Relaxed surfaces of MnIn2Ag3 (P-3m1)

Miller indices refer to the conventional cell with roughly a = 4.7 Å, c = 5.8 Å. A slab's termination, or an adsorbate's site, needn't be the most stable one. Unless it was free, the lattice is the bulk crystal's, which may come from another functional.

A (11-20) slab (30 Ag, 20 In and 10 Mn atoms), relaxed in r2SCAN with the first 12 atoms held:
60
Lattice="8.1655 0 0 0 11.6791 0 0 0 23.8287" pbc="T T F"
Mn 4.083 0 11.914
In 6.805 1.186 11.914
Ag 1.361 1.747 11.914
Ag 4.083 2.92 11.914
Ag 6.805 4.093 11.914
In 1.361 4.653 11.914
Mn 4.083 5.84 11.914
In 6.805 7.026 11.914
Ag 1.361 7.586 11.914
Ag 4.083 8.759 11.914
Ag 6.805 9.933 11.914
In 1.361 10.493 11.914
In 6.763 2.035 6.826
In 1.403 3.804 6.826
In 6.763 7.875 6.826
In 1.403 9.644 6.826
Ag 1.232 0.859 7.18
Ag 6.934 4.981 7.18
Ag 1.232 6.698 7.18
Ag 6.934 10.82 7.18
Mn 4.083 0 7.317
Ag 4.083 2.92 7.288
Mn 4.083 5.84 7.317
Ag 4.083 8.759 7.288
Ag 5.572 1.286 9.427
Ag 2.594 4.554 9.427
Ag 5.572 7.125 9.427
Ag 2.594 10.393 9.427
In 2.716 1.618 9.487
In 5.45 4.222 9.487
In 2.716 7.457 9.487
In 5.45 10.062 9.487
Mn 0 0 9.561
Ag 0 2.92 9.569
Mn 0 5.84 9.561
Ag 0 8.759 9.569
Mn 0 0 14.268
In 2.716 1.618 14.342
Ag 0 2.92 14.259
In 5.45 4.222 14.342
Mn 0 5.84 14.268
In 2.716 7.457 14.342
Ag 0 8.759 14.259
In 5.45 10.062 14.342
Ag 5.572 1.286 14.402
Ag 2.594 4.554 14.402
Ag 5.572 7.125 14.402
Ag 2.594 10.393 14.402
Mn 4.083 0 16.511
Ag 4.083 2.92 16.541
Mn 4.083 5.84 16.511
Ag 4.083 8.759 16.541
Ag 1.232 0.859 16.649
Ag 6.934 4.981 16.649
Ag 1.232 6.698 16.649
Ag 6.934 10.82 16.649
In 6.763 2.035 17.003
In 1.403 3.804 17.003
In 6.763 7.875 17.003
In 1.403 9.644 17.003
